Relaxed structures: Cmcm TiSi2(010) on Fm-3m ZrN(100)

4 cells of TiSi2(010) on 5 of ZrN(100), with [001] along [01-3]; the film is strained by +2.8% and +1.6% in the plane and −1.0% along its normal. The learned potential PET-MAD placed the film on the substrate, for up to three pairs of terminations. DFT then relaxed up to 6 Å on each side of the interface, with the rest of the substrate held and the rest of the film rigid, and the same atoms of each slab alone.

The interface (30 N, 32 Si, 16 Ti and 30 Zr atoms), relaxed in r2SCAN+rVV10:
108
Lattice="3.2387 6.4773 0 -6.4773 3.2387 0 0 0 38.4" pbc="T T F"
N -6.473 3.24 6.654
N -3.234 3.24 6.654
N 0.004 3.24 6.654
N -3.234 6.478 6.654
N 0.004 6.478 6.654
Zr -1.618 1.62 6.857
Zr -4.856 4.858 6.857
Zr -1.618 4.858 6.857
Zr 1.621 4.858 6.857
Zr -1.618 8.097 6.857
N -1.617 1.619 9.009
Zr -3.239 3.237 9.042
Zr -0.001 3.237 9.042
N -4.856 4.857 9.009
N -1.617 4.857 9.009
N 1.621 4.857 9.009
Zr -3.239 6.476 9.042
Zr 0 6.476 9.042
Zr 3.238 6.476 9.042
N -1.617 8.096 9.009
N 0 0 11.319
Zr -1.619 1.619 11.319
N -3.239 3.239 11.319
N 0 3.239 11.319
Zr -4.858 4.858 11.319
Zr -1.619 4.858 11.319
Zr 1.619 4.858 11.319
N -3.239 6.477 11.319
N 0 6.477 11.319
Zr -1.619 8.097 11.319
Zr 0 0 13.609
N -1.619 1.619 13.609
Zr -3.239 3.239 13.609
Zr 0 3.239 13.609
N -4.858 4.858 13.609
N -1.619 4.858 13.609
N 1.619 4.858 13.609
Zr -3.239 6.477 13.609
Zr 0 6.477 13.609
N -1.619 8.097 13.609
Zr -1.622 1.65 15.906
N -3.239 3.252 15.93
Zr 1.623 4.829 15.906
Zr -4.892 4.855 15.907
Zr -1.585 4.863 15.907
N -3.238 6.465 15.93
N 0.012 6.481 15.931
N 3.227 6.475 15.931
Zr -1.619 8.097 15.87
N 0 3.24 15.979
N -1.619 8.098 18.016
N -1.66 1.683 18.195
Zr -3.268 3.319 18.2
N -4.921 4.815 18.204
N 1.661 4.798 18.195
N -1.556 4.904 18.204
Zr -3.209 6.399 18.201
Zr 3.166 6.44 18.21
Zr 0.073 6.518 18.211
Zr 0 3.241 18.426
Si -1.619 8.1 19.939
Ti -2.363 2.298 20.621
Ti -5.549 4.14 20.607
Ti -0.926 5.585 20.609
Ti -4.114 7.428 20.62
Si 0.001 3.243 21.122
Si 1.62 6.482 21.127
Si -3.238 4.864 21.15
Si -4.11 3.064 22.465
Si -2.366 6.664 22.464
Si -0.784 1.624 22.686
Si 0.786 4.864 22.686
Ti -1.665 4.071 23.225
Ti -4.811 5.657 23.225
Ti 0.041 7.265 23.285
Ti -3.278 8.94 23.285
Si -2.433 2.438 25.209
Si 0.001 3.245 25.218
Si -5.659 4.056 25.211
Si -3.238 4.864 25.218
Si -0.816 5.673 25.211
Si 1.621 6.484 25.246
Si -4.042 7.291 25.209
Si -1.618 8.103 25.231
Ti -0.809 1.626 27.193
Ti -4.047 3.245 27.193
Ti 0.811 4.864 27.193
Ti -2.428 6.484 27.193
Si -1.618 4.055 27.782
Si -4.856 5.675 27.782
Si 0.002 7.294 27.782
Si -3.237 8.913 27.782
Si -2.428 2.435 29.399
Si -5.667 4.055 29.399
Si -0.809 5.674 29.399
Si -4.047 7.293 29.399
Ti 0.001 3.244 29.859
Ti -3.237 4.863 29.859
Ti 1.621 6.482 29.859
Ti -1.618 8.102 29.859
Si -0.802 1.625 31.857
Si -4.041 3.244 31.857
Si -1.618 4.055 31.872
Si 0.817 4.864 31.857
Si -4.857 5.675 31.872
Si -2.422 6.483 31.857
Si 0.001 7.294 31.872
Si -3.238 8.913 31.872

The strained slab of Cmcm TiSi2(010) alone (32 Si and 16 Ti atoms), relaxed in r2SCAN+rVV10:
48
Lattice="3.2387 6.4773 0 -6.4773 3.2387 0 0 0 25.6" pbc="T T F"
Ti -2.426 2.442 7.202
Ti -5.665 4.061 7.202
Ti -0.807 5.681 7.202
Ti -4.045 7.3 7.202
Si 0.003 3.252 7.321
Si -3.236 4.871 7.321
Si 1.622 6.49 7.321
Si -1.616 8.11 7.321
Si -0.807 1.632 9.063
Si -4.045 3.252 9.063
Si 0.812 4.871 9.063
Si -2.426 6.49 9.063
Ti -1.616 4.061 9.718
Ti -4.855 5.681 9.718
Ti 0.003 7.3 9.718
Ti -3.236 8.919 9.718
Si -2.426 2.442 11.682
Si 0.003 3.252 11.705
Si -5.665 4.061 11.682
Si -3.236 4.871 11.705
Si -0.807 5.681 11.682
Si 1.622 6.49 11.705
Si -4.046 7.3 11.682
Si -1.617 8.11 11.705
Ti -0.807 1.633 13.663
Ti -4.046 3.252 13.663
Ti 0.812 4.871 13.663
Ti -2.426 6.49 13.663
Si -1.616 4.062 14.252
Si -4.855 5.681 14.252
Si 0.003 7.3 14.252
Si -3.235 8.92 14.252
Si -2.426 2.442 15.869
Si -5.665 4.061 15.869
Si -0.807 5.681 15.869
Si -4.046 7.3 15.869
Ti 0.003 3.25 16.329
Ti -3.236 4.87 16.329
Ti 1.622 6.489 16.329
Ti -1.616 8.108 16.329
Si -0.801 1.632 18.327
Si -4.04 3.251 18.327
Si -1.617 4.062 18.342
Si 0.818 4.87 18.327
Si -4.855 5.681 18.342
Si -2.42 6.49 18.327
Si 0.003 7.301 18.342
Si -3.236 8.92 18.342

The interface (30 N, 32 Si, 16 Ti and 30 Zr atoms), relaxed in r2SCAN+rVV10:
108
Lattice="3.2387 6.4773 0 -6.4773 3.2387 0 0 0 40.32" pbc="T T F"
N -6.473 3.24 7.347
N -3.234 3.24 7.347
N 0.004 3.24 7.347
N -3.234 6.478 7.347
N 0.004 6.478 7.347
Zr -1.618 1.62 7.551
Zr -4.856 4.858 7.551
Zr -1.618 4.858 7.551
Zr 1.621 4.858 7.551
Zr -1.618 8.097 7.551
N -1.617 1.619 9.702
Zr -3.239 3.237 9.735
Zr -0.001 3.237 9.735
N -4.856 4.857 9.702
N -1.617 4.857 9.702
N 1.621 4.857 9.702
Zr -3.239 6.476 9.735
Zr 0 6.476 9.735
Zr 3.238 6.476 9.735
N -1.617 8.096 9.702
N 0 0 12.012
Zr -1.619 1.619 12.012
N -3.239 3.239 12.012
N 0 3.239 12.012
Zr -4.858 4.858 12.012
Zr -1.619 4.858 12.012
Zr 1.619 4.858 12.012
N -3.239 6.477 12.012
N 0 6.477 12.012
Zr -1.619 8.097 12.012
Zr 0 0 14.302
N -1.619 1.619 14.302
Zr -3.239 3.239 14.302
Zr 0 3.239 14.302
N -4.858 4.858 14.302
N -1.619 4.858 14.302
N 1.619 4.858 14.302
Zr -3.239 6.477 14.302
Zr 0 6.477 14.302
N -1.619 8.097 14.302
N 0 0 16.635
Zr -1.612 1.641 16.602
Zr -4.835 4.85 16.601
Zr -1.619 4.858 16.61
Zr 1.597 4.866 16.601
Zr -1.627 8.074 16.602
N -3.239 3.237 16.659
N 0.002 3.238 16.661
N -3.24 6.478 16.661
N 0.001 6.478 16.659
N -1.558 1.628 18.788
N -4.848 4.799 18.788
N -1.62 4.857 18.839
N 1.61 4.916 18.788
N -1.679 8.088 18.787
Zr 0 0 18.943
Zr -3.219 3.161 19.036
Zr 0.077 3.256 19.036
Zr -3.315 6.459 19.036
Zr -0.019 6.553 19.036
Si -1.619 4.856 20.762
Si -4.857 6.473 21.43
Si 0.001 8.093 21.419
Si -3.237 9.712 21.696
Ti -0.8 2.409 21.93
Ti -4.062 4.041 21.927
Ti 0.826 5.667 21.925
Ti -2.437 7.298 21.931
Si 0.811 1.621 23.894
Si -4.854 2.427 23.887
Si -2.424 3.249 23.858
Si -0.012 4.046 23.855
Si -3.225 5.661 23.856
Si -0.813 6.459 23.858
Si 1.618 7.281 23.887
Si -4.047 8.086 23.894
Ti -1.618 4.854 25.884
Ti -4.857 6.473 25.866
Ti 0.001 8.093 25.865
Ti -3.237 9.712 25.873
Si -0.809 2.425 26.427
Si -4.048 4.044 26.427
Si 0.81 5.664 26.427
Si -2.428 7.283 26.427
Si 0.002 4.043 27.993
Si -3.237 5.663 27.993
Si 1.621 7.282 27.993
Si -1.617 8.901 27.993
Ti -2.426 3.233 28.546
Ti -5.664 4.853 28.546
Ti -0.806 6.472 28.546
Ti -4.045 8.091 28.546
Si -3.233 1.616 30.539
Si -6.471 3.235 30.539
Si -1.613 4.854 30.539
Si -4.852 6.474 30.539
Si -0.802 2.426 30.555
Si -4.041 4.045 30.555
Si 0.817 5.665 30.555
Si -2.422 7.284 30.555
Ti 0.001 4.041 32.506
Ti -3.237 5.66 32.506
Ti 1.621 7.279 32.506
Ti -1.618 8.899 32.506
Si -2.427 3.23 33.034
Si -5.666 4.849 33.034
Si -0.808 6.468 33.034
Si -4.047 8.088 33.034

The strained slab of Cmcm TiSi2(010) alone (32 Si and 16 Ti atoms), relaxed in r2SCAN+rVV10:
48
Lattice="3.2387 6.4773 0 -6.4773 3.2387 0 0 0 25.6" pbc="T T F"
Si -1.618 4.852 7.064
Si -4.857 6.471 7.064
Si 0.001 8.091 7.064
Si -3.238 9.71 7.064
Ti -0.809 2.423 7.475
Ti -4.048 4.042 7.475
Ti 0.811 5.662 7.475
Ti -2.428 7.281 7.475
Si -2.428 3.233 9.441
Si 0.001 4.042 9.439
Si -5.667 4.852 9.441
Si -3.238 5.662 9.44
Si -0.809 6.471 9.441
Si 1.62 7.281 9.44
Si -4.047 8.091 9.441
Si -1.618 8.9 9.439
Ti -1.619 4.852 11.435
Ti -4.857 6.471 11.435
Ti 0.001 8.091 11.434
Ti -3.238 9.71 11.434
Si -0.809 2.423 12.019
Si -4.048 4.043 12.019
Si 0.81 5.662 12.019
Si -2.429 7.281 12.019
Si 0.001 4.042 13.584
Si -3.237 5.661 13.584
Si 1.621 7.28 13.584
Si -1.618 8.9 13.584
Ti -2.426 3.232 14.137
Ti -5.665 4.851 14.137
Ti -0.807 6.47 14.137
Ti -4.045 8.089 14.137
Si -0.803 2.424 16.146
Si -4.042 4.044 16.146
Si -1.614 4.853 16.131
Si 0.816 5.663 16.146
Si -4.853 6.472 16.131
Si -2.422 7.282 16.146
Si 0.005 8.091 16.131
Si -3.233 9.711 16.131
Ti 0.001 4.039 18.097
Ti -3.238 5.658 18.097
Ti 1.62 7.278 18.097
Ti -1.619 8.897 18.097
Si -2.428 3.228 18.625
Si -5.666 4.847 18.625
Si -0.808 6.467 18.625
Si -4.047 8.086 18.625

The strained slab of Cmcm TiSi2(010) alone (32 Si and 16 Ti atoms), relaxed in r2SCAN+rVV10:
48
Lattice="3.2387 6.4773 0 -6.4773 3.2387 0 0 0 25.6" pbc="T T F"
Si -1.609 4.049 7.142
Si -4.848 5.668 7.141
Si 0.01 7.287 7.141
Si -3.229 8.907 7.142
Si -0.8 1.619 7.166
Si -4.038 3.239 7.166
Si 0.819 4.858 7.166
Si -2.419 6.478 7.166
Ti -2.419 2.428 9.272
Ti -5.658 4.048 9.272
Ti -0.8 5.667 9.272
Ti -4.039 7.287 9.272
Si 0.01 3.238 9.726
Si -3.229 4.858 9.726
Si 1.629 6.477 9.727
Si -1.61 8.096 9.726
Si -0.8 1.619 11.334
Si -4.039 3.238 11.334
Si 0.819 4.857 11.334
Si -2.419 6.477 11.334
Ti -1.61 4.048 11.93
Ti -4.848 5.667 11.93
Ti 0.01 7.287 11.93
Ti -3.229 8.906 11.93
Si -2.419 2.428 13.9
Si 0.01 3.237 13.91
Si -5.658 4.048 13.9
Si -3.229 4.857 13.91
Si -0.8 5.667 13.9
Si 1.629 6.476 13.91
Si -4.039 7.286 13.9
Si -1.61 8.095 13.91
Ti -0.803 1.615 15.859
Ti -4.041 3.234 15.859
Ti 0.816 4.853 15.859
Ti -2.422 6.473 15.859
Si -1.612 4.048 16.471
Si -4.851 5.667 16.471
Si 0.007 7.286 16.471
Si -3.232 8.906 16.471
Si -2.421 2.428 18.187
Si -5.66 4.047 18.187
Si -0.802 5.666 18.187
Si -4.041 7.286 18.187
Ti 0.007 3.236 18.348
Ti -3.232 4.856 18.348
Ti 1.626 6.475 18.348
Ti -1.613 8.094 18.348
